Relaxed structures from a DFT study of these cases:
- an O vacancy with added S near the interface of amorphous Al2O3 on bixbyite In2O3(001)
- an O vacancy near the interface of amorphous Al2O3 on bixbyite In2O3(001)

They can include metastable forms and reference structures, such as a clean host or a free molecule. Learned potentials proposed many of the starting structures, and made any amorphous part.

A periodic cell (Al44In48O137S, charge +2), relaxed in r2SCAN:
230
Lattice="10.1571 0 0 0 10.1571 0 0 0 26.5713" pbc="T T T"
O 6.67 4.128 0.047
O 2.13 4.544 0.169
O 3.912 9.381 0.312
In 0.163 4.956 1.028
In 2.65 7.743 0.957
In 7.938 2.71 1.145
In 0.214 9.8 1.07
In 2.757 2.752 1.2
In 5.301 5.414 1.185
In 7.621 7.722 1.178
In 5.293 0.52 1.266
O 9.323 1.233 2.061
O 1.213 6.412 2.107
O 6.327 9.078 2.136
O 4.248 3.981 2.199
O 3.995 6.756 2.303
O 1.724 9.132 2.4
O 3.678 1.295 2.533
O 8.801 4.151 2.463
O 6.763 6.292 2.495
O 9.089 8.644 2.47
O 6.528 1.729 2.592
O 1.391 3.627 2.579
In 7.834 0.108 3.331
In 2.684 5.215 3.304
In 10.007 2.675 3.665
In 0.486 7.731 3.653
In 5.518 7.723 3.663
In 4.936 2.642 3.758
In 2.673 0.125 3.983
In 7.793 5.204 4.038
O 4.003 8.689 4.737
O 8.762 1.261 4.838
O 1.363 1.692 4.79
O 6.455 3.655 4.81
O 9.104 6.787 4.787
O 6.792 9.165 4.845
O 3.667 4.109 4.875
O 1.732 6.329 4.851
O 9.213 4.011 5.236
O 6.323 6.411 5.218
O 1.253 9.09 5.19
O 4.104 1.304 5.261
In 0.152 0.47 6.196
In 2.694 2.678 6.207
In 7.781 2.675 6.215
In 5.227 4.874 6.224
In 0.151 5.564 6.213
In 2.67 7.752 6.203
In 7.752 7.753 6.203
In 5.228 9.934 6.203
O 6.339 1.336 7.158
O 1.274 4.024 7.166
O 4.104 6.417 7.18
O 9.182 9.094 7.163
O 1.714 1.252 7.545
O 8.721 6.335 7.549
O 3.637 9.176 7.525
O 9.113 1.695 7.605
O 4.029 3.64 7.646
O 6.794 4.103 7.552
O 1.329 6.797 7.631
O 6.407 8.712 7.625
In 7.752 0.141 8.38
In 2.693 5.226 8.397
In 0.487 2.675 8.712
In 4.856 7.762 8.748
In 5.571 2.685 8.757
In 9.931 7.763 8.753
In 2.656 0.131 9.075
In 7.75 5.229 9.09
O 9.103 3.636 9.816
O 6.792 1.265 9.911
O 4.009 1.7 9.89
O 1.722 4.097 9.916
O 6.395 6.802 9.889
O 1.308 8.73 9.884
O 8.7 9.197 9.936
O 3.624 6.355 9.961
O 1.223 1.337 10.317
O 6.36 4.053 10.325
O 9.155 6.426 10.336
O 4.065 9.121 10.291
In 0.178 4.869 11.19
In 5.19 0.483 11.272
In 2.668 2.657 11.272
In 7.776 2.682 11.256
In 5.238 5.599 11.314
In 2.669 7.8 11.283
In 7.687 7.798 11.294
In 0.097 9.979 11.288
O 4.094 4.035 12.146
O 6.235 9.095 12.236
O 1.19 6.422 12.333
O 9.154 1.352 12.394
O 8.848 4.116 12.536
O 6.384 1.746 12.585
O 1.355 3.617 12.664
O 3.985 6.847 12.699
O 9.088 8.738 12.654
O 1.684 9.201 12.654
O 3.572 1.27 12.787
O 6.752 6.41 12.772
In 7.628 0.084 13.406
In 2.658 5.241 13.363
In 4.808 2.693 13.759
In 0.479 7.796 13.811
In 10.023 2.725 13.866
In 8.242 5.486 13.946
In 5.356 7.706 14.071
In 2.521 0.129 14.274
S 6.787 3.767 14.833
O 3.518 4.026 14.796
O 6.919 8.906 14.891
O 8.978 7.091 14.956
O 4.086 9.129 15.046
O 1.087 1.519 15.121
O 8.709 1.013 15.22
O 5.796 1.252 15.216
O 2.101 6.401 15.219
O 9.582 4.293 15.279
O 1.091 8.999 15.456
O 4.982 6.182 15.669
Al 7.296 1.802 15.878
Al 8.045 8.202 15.986
Al 0.017 0.233 16.142
Al 4.72 0.212 16.132
Al 3.298 5.176 16.21
O 3.34 1.253 16.382
Al 5.946 4.991 16.493
O 1.736 4.041 16.551
Al 1.715 7.409 16.676
Al 1.926 2.218 16.762
Al 0.166 4.888 16.772
O 9.136 9.143 17.007
O 4.627 4.078 17.171
O 0.162 6.612 17.276
O 7.042 7.576 17.283
O 7.503 4.955 17.409
O 0.615 1.193 17.559
O 7.368 2.072 17.602
O 2.925 6.272 17.646
O 5.629 9.951 17.56
O 1.482 8.649 17.991
Al 8.03 3.529 18.424
O 9.793 4.041 18.363
Al 7.615 6.386 18.426
Al 9.908 8.201 18.401
Al 5.875 8.36 18.515
O 2.389 2.852 18.568
Al 4.119 3.236 18.603
Al 6.521 0.843 18.752
O 4.181 8.155 19.005
Al 0.751 0.794 19.295
O 6.127 6.578 19.307
Al 2.6 8.819 19.321
O 5 1.849 19.394
Al 3.573 6.397 19.353
Al 1.07 3.654 19.489
O 8.871 7.03 19.492
O 6.88 9.394 19.555
O 6.921 3.947 19.712
O 4.207 4.626 19.69
O 9.78 9.585 19.662
O 2.449 0.345 19.785
O 7.677 1.449 20.072
O 2.094 7.337 20.15
O 0.247 2.247 20.229
O 1.821 4.806 20.62
Al 5.896 5.325 20.58
Al 8.241 9.888 20.672
Al 3.922 1.056 20.785
Al 6.486 2.59 20.915
O 4.32 6.358 21.192
Al 8.475 6.845 21.28
O 3.076 2.483 21.529
Al 3.622 4.277 21.499
Al 1.493 6.364 21.489
O 5.531 1.237 21.74
Al 9.295 2.316 21.669
O 5.426 3.963 21.771
O 7.204 5.755 21.762
O 7.869 8.436 21.821
O 3.714 9.502 21.766
O 9.954 6.168 22.001
O 9.143 0.579 22.067
O 7.768 3.027 22.089
Al 3.97 7.752 22.2
O 0.202 3.414 22.626
O 2.332 7.33 22.769
Al 1.896 2.821 22.925
O 1.474 0.948 22.959
Al 6.848 4.246 23.075
O 2.808 4.498 23.081
Al 2.917 10.145 23.198
Al 10.144 0.063 23.419
Al 9.883 4.982 23.414
Al 6.961 8.344 23.368
Al 5.712 1.186 23.478
O 5.218 7.82 23.5
O 0.063 8.544 23.948
O 6.899 10.048 24.012
O 4.1 0.889 24.131
O 6.148 2.743 24.139
O 8.323 4.704 24.149
O 5.942 5.367 24.227
O 0.857 5.82 24.52
O 7.878 7.33 24.457
Al 1.713 7.64 24.505
O 2.504 9.277 24.624
O 1.745 3.01 24.7
O 9.502 1.036 24.819
Al 2.456 4.797 24.946
Al 4.887 6.636 24.893
O 3.16 6.727 25.294
Al 7.92 0.38 25.404
Al 7.428 5.705 25.377
Al 9.397 7.757 25.398
Al 0.513 2.179 25.608
O 4.239 4.494 25.611
Al 3.242 0.398 25.746
Al 5.437 3.128 25.69
O 6.025 6.801 26.305
O 0.877 8.015 26.29
O 8.583 9.152 26.321
O 6.913 1.308 26.459
O 4.277 1.921 26.457
O 9.676 3.241 26.549
O 8.796 6.324 26.547
O 1.623 1.085 26.561

A periodic cell (Al44In48O137S, charge +3, net moment 1 μB), relaxed in r2SCAN:
230
Lattice="10.1571 0 0 0 10.1571 0 0 0 26.5713" pbc="T T T"
O 6.696 4.135 0.058
O 2.118 4.544 0.17
O 3.895 9.349 0.328
In 0.181 4.958 1.008
In 2.627 7.732 0.984
In 0.208 9.801 1.075
In 7.951 2.725 1.17
In 2.751 2.775 1.19
In 5.301 5.413 1.18
In 7.62 7.724 1.183
In 5.257 0.506 1.298
O 9.32 1.238 2.074
O 1.211 6.418 2.126
O 6.329 9.087 2.142
O 4.257 3.985 2.199
O 3.998 6.759 2.318
O 1.719 9.146 2.417
O 3.668 1.314 2.549
O 8.816 4.165 2.48
O 6.76 6.299 2.501
O 9.087 8.65 2.474
O 6.526 1.732 2.587
O 1.407 3.632 2.6
In 7.845 0.125 3.333
In 2.683 5.225 3.306
In 10.019 2.697 3.67
In 5.518 7.733 3.661
In 0.496 7.751 3.658
In 4.948 2.666 3.756
In 2.671 0.15 3.992
In 7.812 5.23 4.037
O 4.02 8.722 4.747
O 1.374 1.722 4.817
O 6.469 3.681 4.816
O 9.119 6.814 4.798
O 6.802 9.194 4.848
O 8.77 1.287 4.851
O 3.684 4.141 4.886
O 1.751 6.354 4.868
O 6.342 6.443 5.227
O 1.265 9.117 5.209
O 4.117 1.339 5.271
O 9.235 4.042 5.253
In 0.173 0.512 6.202
In 2.714 2.717 6.208
In 7.803 2.714 6.213
In 5.245 4.909 6.218
In 0.176 5.597 6.213
In 2.691 7.786 6.202
In 7.771 7.791 6.193
In 5.251 9.975 6.191
O 6.354 1.383 7.172
O 1.302 4.07 7.197
O 4.13 6.456 7.191
O 9.201 9.14 7.167
O 3.664 9.221 7.539
O 1.739 1.303 7.569
O 9.138 1.746 7.624
O 6.82 4.149 7.562
O 8.754 6.389 7.554
O 1.362 6.835 7.647
O 6.437 8.764 7.625
O 4.048 3.682 7.661
In 7.774 0.195 8.362
In 2.72 5.268 8.401
In 0.521 2.729 8.72
In 4.883 7.816 8.725
In 9.971 7.821 8.729
In 5.603 2.741 8.752
In 2.71 0.203 9.077
In 7.787 5.288 9.076
O 9.155 3.718 9.822
O 6.837 1.325 9.926
O 4.045 1.78 9.934
O 6.428 6.871 9.873
O 1.348 8.802 9.871
O 8.735 9.273 9.932
O 1.766 4.161 9.974
O 3.654 6.41 9.97
O 1.277 1.415 10.346
O 6.393 4.12 10.337
O 9.202 6.5 10.34
O 4.122 9.185 10.315
In 7.836 2.767 11.232
In 0.23 4.956 11.215
In 7.735 7.867 11.243
In 0.141 10.047 11.25
In 5.239 0.563 11.26
In 2.697 2.732 11.323
In 5.253 5.665 11.279
In 2.694 7.862 11.263
O 4.152 4.098 12.216
O 1.268 6.48 12.343
O 6.303 9.203 12.299
O 9.241 1.451 12.389
O 8.906 4.198 12.535
O 6.445 1.817 12.575
O 9.102 8.819 12.626
O 1.68 9.247 12.638
O 6.741 6.524 12.7
O 4.032 6.964 12.703
O 1.47 3.708 12.816
O 3.606 1.358 12.857
In 7.768 0.213 13.374
In 2.784 5.348 13.424
In 4.925 2.752 13.756
In 0.435 7.812 13.754
In 10.065 2.787 13.893
In 8.035 5.466 13.919
In 5.451 7.961 13.909
In 2.485 0.151 14.24
O 8.898 7.078 14.834
S 7.128 3.449 14.921
O 4.161 4.522 14.9
O 4.064 9.145 15.03
O 6.977 9.166 15.047
O 1.045 1.462 15.136
O 5.681 1.312 15.245
O 8.698 0.864 15.278
O 9.441 4.274 15.297
O 2.124 6.295 15.259
O 5.733 6.347 15.532
O 1.082 8.911 15.452
Al 8.039 8.106 15.954
Al 10.155 0.143 16.148
Al 4.584 0.249 16.139
Al 7.134 0.786 16.145
Al 5.851 4.699 16.272
Al 3.089 4.999 16.338
O 1.634 3.925 16.41
O 3.24 1.229 16.491
Al 1.679 7.352 16.669
Al 0.081 4.801 16.793
Al 1.809 2.152 16.85
O 9.077 9.056 17.012
O 4.531 4.035 17.22
O 0.126 6.527 17.234
O 6.996 7.508 17.238
O 7.367 4.813 17.346
O 5.815 9.986 17.365
O 0.533 1.098 17.592
O 7.362 1.853 17.605
O 2.965 6.244 17.628
O 1.393 8.563 17.994
Al 7.938 3.392 18.339
O 9.716 3.951 18.34
Al 7.454 6.229 18.369
Al 9.82 8.107 18.407
Al 5.861 8.327 18.451
O 2.293 2.848 18.57
Al 4.036 3.174 18.653
Al 6.457 0.828 18.835
O 4.152 8.256 18.857
O 5.925 6.485 19.185
Al 0.655 0.718 19.339
O 4.881 1.723 19.346
Al 3.712 6.417 19.319
Al 2.544 8.777 19.292
O 8.722 6.931 19.421
Al 0.984 3.604 19.534
O 6.791 9.346 19.539
O 6.851 3.853 19.665
O 4.143 4.568 19.736
O 9.691 9.491 19.673
O 2.353 0.284 19.797
O 7.602 1.381 20.136
O 2.16 7.27 20.119
O 0.166 2.188 20.245
Al 5.839 5.273 20.583
O 1.743 4.74 20.653
Al 8.181 9.842 20.701
Al 3.86 0.989 20.797
Al 6.477 2.576 20.97
O 4.372 6.403 21.15
Al 8.438 6.799 21.25
O 3.024 2.424 21.523
Al 3.572 4.189 21.508
Al 1.488 6.33 21.464
O 5.481 1.226 21.736
Al 9.272 2.282 21.725
O 7.168 5.716 21.699
O 5.393 3.932 21.785
O 7.825 8.392 21.801
O 3.682 9.486 21.764
O 9.932 6.16 21.967
O 9.112 0.536 22.082
O 7.757 3.03 22.103
Al 3.957 7.737 22.196
O 0.183 3.386 22.65
O 2.319 7.298 22.745
O 1.447 0.915 22.978
Al 1.872 2.785 22.956
Al 6.813 4.233 23.107
O 2.802 4.449 23.086
Al 2.889 10.111 23.215
Al 10.12 0.034 23.44
Al 9.867 4.976 23.407
Al 6.949 8.34 23.372
Al 5.673 1.165 23.476
O 5.206 7.833 23.49
O 0.052 8.518 23.954
O 6.878 10.044 24.008
O 4.068 0.868 24.138
O 6.148 2.713 24.129
O 8.3 4.715 24.134
O 5.901 5.352 24.253
O 0.853 5.8 24.501
O 7.855 7.33 24.463
Al 1.703 7.586 24.501
O 2.509 9.22 24.632
O 1.739 2.982 24.72
O 9.476 1.034 24.817
Al 4.899 6.672 24.881
Al 2.466 4.771 24.962
O 3.171 6.653 25.257
Al 7.886 0.404 25.404
Al 7.411 5.695 25.386
Al 9.377 7.761 25.407
Al 0.493 2.167 25.623
O 4.284 4.373 25.607
Al 5.532 3.003 25.747
Al 3.219 0.365 25.762
O 6.012 6.809 26.312
O 0.867 7.992 26.296
O 8.557 9.174 26.324
O 6.856 1.383 26.416
O 4.259 1.875 26.478
O 8.785 6.328 26.546
O 1.6 1.054 26.561
O 9.658 3.227 26.558

A periodic cell (Al44In48O137S, charge +3, net moment 1 μB), relaxed in r2SCAN:
230
Lattice="10.1571 0 0 0 10.1571 0 0 0 26.5713" pbc="T T T"
O 9.65 3.225 0.004
O 2.016 4.412 0.036
O 6.702 4.129 0.067
O 3.919 9.356 0.309
In 2.65 7.769 0.996
In 0.075 4.957 1.051
In 0.2 9.789 1.078
In 2.738 2.651 1.25
In 7.936 2.693 1.185
In 5.324 5.395 1.191
In 7.615 7.72 1.185
In 5.282 0.492 1.292
O 9.313 1.216 2.069
O 1.25 6.369 2.054
O 6.33 9.069 2.146
O 4.21 3.959 2.155
O 4.003 6.735 2.296
O 1.714 9.125 2.413
O 1.381 3.617 2.542
O 8.788 4.141 2.492
O 6.768 6.281 2.501
O 9.095 8.62 2.468
O 3.682 1.25 2.564
O 6.521 1.713 2.589
In 2.688 5.193 3.314
In 7.838 0.089 3.355
In 10.011 2.669 3.686
In 0.489 7.707 3.656
In 5.519 7.706 3.679
In 4.933 2.631 3.771
In 2.668 0.102 4.026
In 7.786 5.198 4.066
O 3.998 8.668 4.742
O 8.764 1.253 4.842
O 1.367 1.684 4.791
O 6.452 3.641 4.811
O 1.725 6.316 4.834
O 9.105 6.777 4.788
O 6.787 9.148 4.85
O 3.67 4.091 4.865
O 9.213 3.999 5.245
O 6.32 6.398 5.228
O 1.244 9.072 5.197
O 4.104 1.292 5.27
In 0.15 0.458 6.211
In 2.694 2.664 6.223
In 7.778 2.665 6.23
In 5.225 4.862 6.239
In 0.146 5.552 6.228
In 2.666 7.737 6.216
In 7.751 7.742 6.218
In 5.226 9.922 6.22
O 6.337 1.327 7.158
O 1.276 4.013 7.168
O 4.098 6.404 7.182
O 9.179 9.082 7.165
O 1.712 1.24 7.547
O 3.631 9.166 7.528
O 9.113 1.684 7.609
O 4.028 3.629 7.644
O 6.792 4.094 7.555
O 8.716 6.322 7.55
O 1.324 6.784 7.63
O 6.402 8.7 7.63
In 7.749 0.132 8.387
In 2.691 5.215 8.408
In 0.484 2.667 8.721
In 5.568 2.675 8.765
In 4.852 7.75 8.757
In 9.927 7.754 8.761
In 2.653 0.126 9.083
In 7.741 5.221 9.099
O 9.095 3.63 9.811
O 6.788 1.258 9.908
O 4.003 1.7 9.901
O 1.721 4.089 9.924
O 6.388 6.791 9.893
O 1.304 8.725 9.882
O 8.695 9.189 9.937
O 3.62 6.342 9.969
O 1.223 1.333 10.32
O 6.344 4.043 10.332
O 9.149 6.42 10.334
O 4.061 9.114 10.29
In 0.169 4.862 11.191
In 5.191 0.472 11.268
In 2.665 2.654 11.288
In 7.774 2.675 11.258
In 5.236 5.591 11.332
In 2.66 7.796 11.283
In 7.68 7.791 11.296
In 0.09 9.979 11.286
O 4.091 4.037 12.207
O 6.223 9.083 12.241
O 1.168 6.428 12.334
O 9.154 1.35 12.394
O 8.841 4.109 12.529
O 6.384 1.73 12.578
O 9.075 8.742 12.65
O 1.354 3.622 12.67
O 3.971 6.843 12.702
O 1.676 9.2 12.651
O 3.567 1.262 12.791
O 6.751 6.407 12.772
In 7.622 0.085 13.406
In 2.628 5.259 13.369
In 4.819 2.657 13.763
In 0.456 7.808 13.803
In 10.021 2.721 13.867
In 8.249 5.478 13.948
In 5.361 7.716 14.05
In 2.521 0.115 14.272
S 6.764 3.776 14.814
O 3.451 4.008 14.832
O 6.917 8.909 14.89
O 8.975 7.091 14.958
O 1.101 1.515 15.123
O 4.085 9.12 15.051
O 8.716 1.027 15.217
O 5.806 1.243 15.21
O 2.114 6.4 15.228
O 9.612 4.306 15.255
O 1.091 8.995 15.455
O 4.976 6.167 15.638
Al 7.299 1.82 15.869
Al 8.043 8.206 15.982
Al 0.017 0.239 16.141
Al 4.736 0.203 16.127
Al 3.345 5.241 16.225
O 3.364 1.253 16.386
O 1.801 4.036 16.52
Al 5.97 5.006 16.478
Al 0.197 4.907 16.73
Al 1.721 7.435 16.664
Al 1.944 2.2 16.757
O 9.136 9.148 17.005
O 4.647 4.108 17.166
O 0.182 6.621 17.267
O 7.036 7.577 17.275
O 7.523 4.968 17.393
O 0.623 1.2 17.557
O 7.381 2.088 17.594
O 5.645 9.961 17.559
O 2.941 6.304 17.651
O 1.489 8.669 17.984
O 9.829 4.05 18.328
Al 8.055 3.546 18.405
Al 7.619 6.393 18.418
Al 9.918 8.21 18.393
Al 5.889 8.377 18.515
O 2.396 2.875 18.552
Al 4.131 3.252 18.584
Al 6.538 0.857 18.742
O 4.198 8.181 19.021
Al 0.758 0.808 19.291
Al 3.598 6.419 19.348
O 6.136 6.59 19.308
Al 2.61 8.836 19.308
O 5.013 1.869 19.383
Al 1.082 3.671 19.478
O 8.878 7.036 19.483
O 6.899 9.408 19.551
O 6.952 3.97 19.704
O 4.216 4.636 19.682
O 9.794 9.595 19.659
O 2.457 0.362 19.779
O 7.695 1.464 20.068
O 2.108 7.355 20.144
O 0.26 2.269 20.227
O 1.829 4.812 20.631
Al 5.911 5.337 20.577
Al 8.261 9.904 20.66
Al 3.931 1.071 20.766
Al 6.505 2.608 20.9
O 4.328 6.362 21.191
Al 8.473 6.853 21.266
O 3.078 2.483 21.53
Al 3.631 4.281 21.473
Al 1.486 6.383 21.466
O 5.541 1.247 21.721
Al 9.306 2.338 21.663
O 5.436 3.97 21.763
O 7.194 5.783 21.78
O 7.897 8.454 21.813
O 3.71 9.519 21.764
O 9.951 6.175 21.991
O 9.17 0.6 22.061
O 7.784 3.057 22.08
Al 3.969 7.766 22.176
O 0.218 3.419 22.652
O 2.338 7.324 22.76
Al 1.914 2.836 22.933
O 1.49 0.985 23.044
Al 6.84 4.257 23.076
O 2.844 4.474 23.077
Al 2.934 0.001 23.202
Al 6.984 8.363 23.345
Al 10.141 0.086 23.428
Al 9.879 4.999 23.41
Al 5.721 1.194 23.451
O 5.233 7.858 23.476
O 0.069 8.568 23.956
O 6.905 10.06 24
O 4.116 0.901 24.138
O 6.187 2.735 24.124
O 8.316 4.728 24.149
O 5.894 5.363 24.265
O 0.882 5.838 24.491
O 7.866 7.347 24.466
Al 1.711 7.635 24.491
O 2.552 9.245 24.614
O 9.483 1.052 24.823
O 1.722 3.072 24.759
Al 2.535 4.865 24.853
Al 4.934 6.731 24.878
O 3.196 6.655 25.264
Al 7.897 0.41 25.398
Al 7.423 5.707 25.383
Al 9.389 7.786 25.398
Al 0.485 2.178 25.625
O 4.306 4.369 25.571
Al 3.256 0.379 25.741
Al 5.547 3.004 25.733
O 6.029 6.816 26.32
O 0.888 8.019 26.286
O 8.565 9.182 26.327
O 6.853 1.377 26.41
O 4.263 1.887 26.485
O 8.795 6.337 26.546
O 1.618 1.074 26.552

A periodic cell (Al44In48O137S, charge +4), relaxed in r2SCAN:
230
Lattice="10.1571 0 0 0 10.1571 0 0 0 26.5713" pbc="T T T"
O 9.726 3.288 0.021
O 2.814 4.429 0.037
O 6.65 4.098 0.113
O 3.908 9.325 0.316
In 2.643 7.748 0.985
In 10.153 5.016 1.092
In 0.205 9.796 1.069
In 7.945 2.701 1.184
In 5.321 5.397 1.228
In 7.589 7.738 1.174
In 5.274 0.465 1.313
In 2.782 2.623 1.278
O 1.233 6.371 2.031
O 9.33 1.242 2.06
O 4.273 3.935 2.245
O 6.328 9.07 2.163
O 3.994 6.738 2.317
O 1.376 3.661 2.436
O 1.715 9.125 2.411
O 8.768 4.155 2.503
O 6.772 6.303 2.517
O 9.089 8.641 2.456
O 3.701 1.235 2.588
O 6.535 1.705 2.596
In 2.706 5.194 3.297
In 7.855 0.109 3.354
In 0.491 7.736 3.643
In 10.025 2.697 3.663
In 5.518 7.723 3.688
In 4.966 2.636 3.799
In 2.665 0.12 4.03
In 7.786 5.235 4.08
O 4.01 8.705 4.747
O 8.778 1.291 4.844
O 1.382 1.738 4.776
O 6.465 3.677 4.831
O 1.733 6.346 4.806
O 9.111 6.817 4.783
O 6.795 9.188 4.85
O 3.665 4.124 4.894
O 9.239 4.036 5.229
O 6.33 6.438 5.245
O 1.244 9.111 5.199
O 4.103 1.327 5.289
In 0.163 0.514 6.209
In 2.701 2.712 6.23
In 7.801 2.716 6.225
In 5.228 4.904 6.242
In 0.163 5.593 6.205
In 2.675 7.773 6.194
In 7.765 7.796 6.21
In 5.243 9.974 6.208
O 6.345 1.391 7.171
O 1.276 4.062 7.187
O 4.099 6.452 7.174
O 9.188 9.146 7.162
O 8.745 6.378 7.533
O 3.634 9.223 7.52
O 1.714 1.3 7.555
O 9.124 1.753 7.625
O 6.813 4.144 7.556
O 1.34 6.832 7.61
O 6.42 8.779 7.617
O 4.034 3.683 7.668
In 7.752 0.21 8.374
In 2.685 5.264 8.399
In 0.491 2.733 8.739
In 4.849 7.828 8.71
In 9.958 7.813 8.723
In 5.59 2.736 8.765
In 2.683 0.194 9.075
In 7.77 5.289 9.073
O 6.397 6.869 9.789
O 4.02 1.768 9.909
O 9.119 3.708 9.867
O 3.607 6.424 9.941
O 1.325 8.793 9.857
O 8.722 9.279 9.909
O 6.809 1.323 9.956
O 1.717 4.166 9.958
O 1.247 1.401 10.333
O 6.373 4.121 10.317
O 9.174 6.502 10.317
O 4.097 9.184 10.306
In 0.169 4.952 11.241
In 5.193 5.663 11.21
In 7.683 7.901 11.181
In 0.111 10.032 11.249
In 5.197 0.574 11.287
In 2.675 2.729 11.287
In 7.784 2.783 11.274
In 2.669 7.861 11.265
O 4.13 4.083 12.152
O 1.241 6.463 12.325
O 6.264 9.223 12.307
O 9.189 1.432 12.371
O 6.68 6.558 12.506
O 6.406 1.884 12.645
O 8.858 4.224 12.648
O 9.054 8.801 12.615
O 1.63 9.22 12.625
O 1.401 3.684 12.75
O 3.995 6.955 12.7
O 3.575 1.31 12.812
In 7.722 0.197 13.392
In 2.753 5.316 13.378
In 0.372 7.768 13.739
In 4.824 2.717 13.784
In 10.08 2.713 13.841
In 7.741 5.52 13.87
In 5.439 7.895 13.936
In 2.489 0.084 14.214
O 3.831 4.227 14.818
O 8.891 6.954 14.838
O 6.974 9.128 15.043
O 4.111 9.195 15.035
O 1.078 1.434 15.109
S 7.572 3.401 15.185
O 6.071 6.161 15.2
O 2.149 6.294 15.236
O 8.732 0.817 15.272
O 5.757 1.419 15.285
O 1.088 8.873 15.423
O 9.188 3.911 15.545
Al 8.013 8.033 15.947
Al 0.024 0.1 16.135
Al 4.635 0.319 16.126
Al 7.19 0.822 16.181
Al 3.047 4.957 16.271
O 1.505 3.938 16.389
Al 6.086 4.844 16.353
O 3.298 1.309 16.499
Al 1.665 7.31 16.648
Al 1.813 2.167 16.808
Al 10.142 4.766 16.893
O 9.097 9.02 16.978
O 4.673 4.141 17.142
O 0.101 6.5 17.231
O 7.041 7.55 17.333
O 5.858 10.037 17.372
O 7.529 4.876 17.466
O 0.565 1.093 17.568
O 2.946 6.192 17.609
O 7.442 1.87 17.662
O 1.402 8.546 17.966
Al 9.832 8.13 18.401
O 2.355 2.906 18.516
Al 7.992 3.389 18.458
O 9.751 3.949 18.464
Al 7.525 6.308 18.463
Al 5.893 8.362 18.474
Al 4.114 3.22 18.555
O 4.171 8.229 18.822
Al 6.486 0.868 18.855
Al 2.569 8.782 19.245
Al 0.679 0.724 19.315
O 4.918 1.772 19.335
Al 3.699 6.402 19.289
O 5.99 6.525 19.262
O 8.804 6.971 19.492
Al 1.06 3.591 19.553
O 6.781 9.403 19.587
O 6.859 3.873 19.715
O 4.183 4.582 19.688
O 9.7 9.523 19.658
O 2.387 0.293 19.75
O 2.168 7.293 20.1
O 7.649 1.435 20.175
O 0.228 2.175 20.261
Al 5.856 5.298 20.604
O 1.795 4.762 20.659
Al 8.203 9.861 20.708
Al 3.862 1.021 20.76
Al 6.465 2.605 21
O 4.34 6.381 21.157
Al 8.459 6.819 21.294
Al 1.487 6.359 21.435
O 3.014 2.444 21.498
Al 3.576 4.221 21.457
O 5.469 1.25 21.735
Al 9.243 2.291 21.69
O 7.184 5.734 21.735
O 3.678 9.501 21.748
O 5.383 3.958 21.797
O 7.843 8.417 21.816
O 9.952 6.166 21.997
O 9.126 0.55 22.093
O 7.734 3.028 22.166
Al 3.946 7.748 22.175
O 0.174 3.396 22.62
O 2.303 7.311 22.733
Al 1.863 2.793 22.929
O 1.461 0.944 23.014
Al 6.789 4.274 23.136
O 2.827 4.448 23.059
Al 2.903 10.127 23.199
Al 10.128 0.066 23.447
Al 9.857 4.965 23.406
Al 6.939 8.378 23.36
Al 5.662 1.204 23.473
O 5.2 7.867 23.475
O 0.059 8.546 23.958
O 6.873 10.082 24.004
O 4.066 0.883 24.141
O 6.073 2.755 24.169
O 8.308 4.73 24.163
O 5.91 5.381 24.279
O 0.851 5.785 24.531
O 7.854 7.383 24.466
Al 1.701 7.618 24.483
O 2.526 9.226 24.617
O 1.7 3.069 24.711
O 9.482 1.065 24.838
Al 2.445 4.836 24.793
Al 4.913 6.699 24.863
O 3.169 6.637 25.186
Al 7.389 5.759 25.337
Al 7.888 0.422 25.393
Al 9.374 7.801 25.405
Al 0.506 2.195 25.623
Al 3.241 0.346 25.746
Al 5.534 2.945 25.82
O 4.131 4.398 25.843
O 6.001 6.822 26.331
O 0.873 8.005 26.286
O 8.555 9.2 26.328
O 6.858 1.395 26.414
O 4.27 1.816 26.504
O 8.761 6.353 26.543
O 1.621 1.073 26.553
